Relaxed structures: Pn-3m SiC2N4(100) on I4/mmm Ca4As2O(001)

1 cell of SiC2N4(100) on 2 of Ca4As2O(001), with [001] along [1-10]; the film is strained by −3.5% and −3.5% in the plane and +0.8% along its normal. The learned potential PET-MAD placed the film on the substrate, for up to three pairs of terminations. DFT then relaxed up to 6 Å on each side of the interface, with the rest of the substrate held and the rest of the film rigid, and the same atoms of each slab alone.

The interface (12 As, 12 C, 24 Ca, 24 N, 6 O and 6 Si atoms), relaxed in r2SCAN+rVV10:
84
Lattice="4.5304 4.5304 0 -4.5304 4.5304 0 0 0 56" pbc="T T F"
Ca 0.002 0.004 7.502
Ca 0.002 4.535 7.502
As 2.263 2.263 7.908
As 2.263 6.793 7.908
Ca -0.003 2.265 10.023
Ca -2.268 4.53 10.02
O -0.001 4.529 9.973
Ca 2.263 4.53 10.02
O 4.53 4.529 9.973
Ca -0.003 6.795 10.023
As -2.265 2.265 12.121
As 2.265 2.265 12.121
Ca 0 0 12.65
Ca 0 4.53 12.65
Ca -2.265 2.265 15.065
Ca 2.265 2.265 15.065
As 0 0 15.595
As 0 4.53 15.595
O -2.265 2.265 17.697
Ca 0 2.265 17.697
O 2.265 2.265 17.697
Ca -2.265 4.53 17.697
Ca 2.265 4.53 17.697
Ca 0 6.795 17.697
As 0 0 19.8
As 0 4.53 19.8
Ca -2.265 2.265 20.329
Ca 2.265 2.265 20.329
Ca 0 0 22.744
Ca 0 4.53 22.744
As -2.265 2.265 23.274
As 2.265 2.265 23.274
O 0.009 4.529 25.211
O 0.01 9.05 25.273
Ca 0.012 2.263 25.382
Ca -2.251 4.528 25.384
Ca 2.271 4.526 25.389
Ca 0.009 6.785 25.384
As -2.218 2.263 27.443
As 2.257 2.263 27.456
Ca 0.029 9 28.116
Ca 0.012 4.504 28.188
N 0.125 5.56 30.247
C 0.164 6.736 30.33
N 0.208 8.014 30.397
Si -4.327 4.349 31.853
N 3.363 5.332 32.008
N -2.974 5.377 31.965
C -2.116 5.988 32.547
C 2.419 5.72 32.652
N -1.264 6.681 33.085
N 1.491 6.19 33.259
Si 0.065 6.429 34.109
N -0.326 5.094 35.076
N 0.326 7.796 35.066
C -0.024 4.176 35.793
C -0.008 8.694 35.799
N -0.355 0.544 36.516
N 0.298 3.258 36.505
Si -0.007 1.903 37.464
N 1.344 1.554 38.421
N -1.347 2.234 38.431
C -2.282 6.413 39.144
C 2.265 6.442 39.136
N 1.334 6.104 39.829
N -1.364 6.752 39.861
Si -0.003 6.443 40.806
N -0.326 5.094 41.771
N 0.326 7.796 41.761
C -0.024 4.176 42.488
C -0.008 8.694 42.495
N -0.355 0.544 43.211
N 0.298 3.258 43.2
Si -0.007 1.902 44.132
N 1.359 1.625 45.086
N -1.355 2.215 45.117
C -2.103 5.842 45.504
N -0.97 5.577 45.846
C 2.396 6.257 45.886
N 1.621 5.799 46.701
Si 0.181 4.977 46.851
N 0.066 3.603 47.694
C 1.162 2.974 48.043
N 2.114 2.345 48.315

The strained slab of Pn-3m SiC2N4(100) alone (12 C, 24 N and 6 Si atoms), relaxed in r2SCAN+rVV10:
42
Lattice="4.5304 4.5304 0 -4.5304 4.5304 0 0 0 32" pbc="T T F"
N -1.329 2.86 7.125
C -2.279 3.557 7.211
N -3.353 4.24 7.356
Si 0.318 0.909 7.994
N 3.407 4.96 8.67
N 1.119 2.173 8.779
C 2.459 5.474 9.231
C -2.265 6.587 9.193
N -1.148 6.519 9.609
N 1.515 5.906 9.819
Si 0.109 6.213 10.678
N -0.289 4.88 11.632
N 0.363 7.582 11.622
C 0.014 3.962 12.349
C 0.029 8.48 12.355
N -0.318 0.33 13.072
N 0.335 3.044 13.061
Si 0.03 1.689 14.02
N -1.31 2.02 14.987
N -3.149 5.87 14.977
C -2.245 6.199 15.7
C 2.302 6.228 15.691
N 1.371 5.891 16.385
N -1.327 6.538 16.417
Si 0.034 6.229 17.362
N -0.289 4.88 18.327
N 0.363 7.582 18.317
C 0.014 3.962 19.044
C 0.029 8.48 19.05
N -0.318 0.33 19.767
N 0.335 3.044 19.756
Si 0.03 1.688 20.688
N 1.397 1.412 21.642
N -1.318 2.001 21.672
C -2.066 5.628 22.06
N -0.933 5.364 22.402
C 2.433 6.043 22.442
N 1.658 5.585 23.256
Si 0.218 4.763 23.406
N 0.103 3.389 24.25
C 1.199 2.76 24.599
N -2.379 6.662 24.871
